Relaxed crystal structures

Na2CdSnTe4 (I-4), relaxed in r2SCAN:
{"group": "I-4", "cell": {"a": 7.236, "c": 11.724}, "sites": [["Na", "2a", 0, 0, 0], ["Na", "2c", 0, 0.5, 0.25], ["Cd", "2b", 0, 0, 0.5], ["Sn", "2d", 0, 0.5, 0.75], ["Te", "8g", 0.2141, 0.2602, 0.6229]]}

Na2BaSnTe4 (I-42m), relaxed in r2SCAN:
{"group": "I-42m", "cell": {"a": 8.018, "c": 8.535}, "sites": [["Sn", "2a", 0, 0, 0], ["Ba", "2b", 0, 0, 0.5], ["Na", "4c", 0, 0.5, 0], ["Te", "8i", 0.2034, 0.2034, 0.1798]]}

KBa2ScTe4 (Cmmm), relaxed in r2SCAN:
{"group": "Cmmm", "cell": {"a": 13.57, "b": 9.914, "c": 4.652}, "sites": [["Sc", "2a", 0, 0, 0], ["K", "2b", 0.5, 0, 0], ["Ba", "4f", 0.25, 0.25, 0.5], ["Te", "4g", 0.2231, 0, 0], ["Te", "4j", 0, 0.2038, 0.5]]}

NaSr2LaTe4 (Cmmm), relaxed in r2SCAN:
{"group": "Cmmm", "cell": {"a": 13.361, "b": 18.735, "c": 4.708}, "sites": [["La", "4i", 0, 0.1286, 0], ["Na", "4i", 0, 0.388, 0], ["Sr", "4h", 0.2622, 0, 0.5], ["Sr", "4f", 0.25, 0.25, 0.5], ["Te", "2d", 0, 0, 0.5], ["Te", "2c", 0.5, 0, 0.5], ["Te", "4j", 0, 0.2445, 0.5], ["Te", "8p", 0.2408, 0.1252, 0]]}

BaSrCa2Te4 (P4/nmm), relaxed in r2SCAN:
{"group": "P4/nmm", "origin": 1, "cell": {"a": 4.731, "c": 26.432}, "sites": [["Ba", "2c", 0, 0.5, 0.0675], ["Te", "2c", 0, 0.5, 0.2001], ["Ca", "2c", 0, 0.5, 0.3213], ["Te", "2c", 0, 0.5, 0.4403], ["Ca", "2c", 0, 0.5, 0.5592], ["Te", "2c", 0, 0.5, 0.6778], ["Sr", "2c", 0, 0.5, 0.802], ["Te", "2c", 0, 0.5, 0.9316]]}

NaSr2LaTe4 (P4/nmm), relaxed in r2SCAN:
{"group": "P4/nmm", "origin": 1, "cell": {"a": 6.634, "c": 13.17}, "sites": [["La", "2a", 0, 0, 0], ["Sr", "2b", 0, 0, 0.5], ["Na", "2c", 0, 0.5, 0.2559], ["Sr", "2c", 0, 0.5, 0.7446], ["Te", "2c", 0, 0.5, 1.0006], ["Te", "2c", 0, 0.5, 0.4983], ["Te", "4f", 0, 0, 0.2392]]}

NaSr2LaTe4 (P2/m), relaxed in r2SCAN:
{"group": "P2/m", "cell": {"a": 8.062, "b": 4.698, "c": 9.376, "beta": 125.55}, "sites": [["La", "1a", 0, 0, 0], ["Sr", "1c", 0, 0, 0.5], ["Na", "1e", 0.5, 0.5, 0], ["Sr", "1h", 0.5, 0.5, 0.5], ["Te", "2n", -0.0054, 0.5, 0.2403], ["Te", "2m", 0.4901, 0, 0.244]]}

NaSr2LaTe4 (Pm), relaxed in r2SCAN:
{"group": "Pm", "cell": {"a": 9.385, "b": 4.691, "c": 13.305, "beta": 89.83}, "sites": [["La", "1a", 0.995, 0, 0.998], ["Sr", "1a", 0.5016, 0, 0.9961], ["Te", "1b", 0.2415, 0.5, -0.0009], ["Te", "1b", 0.7566, 0.5, 0.9966], ["La", "1b", 0.2467, 0.5, 0.2566], ["Na", "1b", 0.7493, 0.5, 0.2581], ["Te", "1a", 0.0082, 0, 0.2371], ["Te", "1a", 0.486, 0, 0.2407], ["Na", "1a", 0.9906, 0, 0.4923], ["Sr", "1a", 0.5131, 0, 0.4925], ["Te", "1b", 0.2514, 0.5, 0.4908], ["Te", "1b", 0.7568, 0.5, 0.4931], ["Sr", "1b", 0.2502, 0.5, 0.7365], ["Sr", "1b", 0.7531, 0.5, 0.735], ["Te", "1a", 1.0033, 0, 0.7572], ["Te", "1a", 0.4997, 0, 0.7491]]}

CsLa2CuTe4 (Cmcm), relaxed in r2SCAN:
{"group": "Cmcm", "cell": {"a": 4.592, "b": 16.145, "c": 15.885}, "sites": [["Cs", "4c", 0, 0.8957, 0.25], ["Cu", "4c", 0, 0.1644, 0.25], ["La", "8f", 0, 0.3646, 0.5605], ["Te", "8f", 0, 0.2616, 0.385], ["Te", "4c", 0, 0.5785, 0.25], ["Te", "4a", 0, 0, 0]]}

CsY2CuTe4 (Cmcm), relaxed in r2SCAN:
{"group": "Cmcm", "cell": {"a": 4.429, "b": 15.569, "c": 15.526}, "sites": [["Cs", "4c", 0, 0.8909, 0.25], ["Cu", "4c", 0, 0.166, 0.25], ["Y", "8f", 0, 0.3662, 0.5627], ["Te", "8f", 0, 0.2604, 0.3915], ["Te", "4c", 0, 0.5764, 0.25], ["Te", "4a", 0, 0, 0]]}
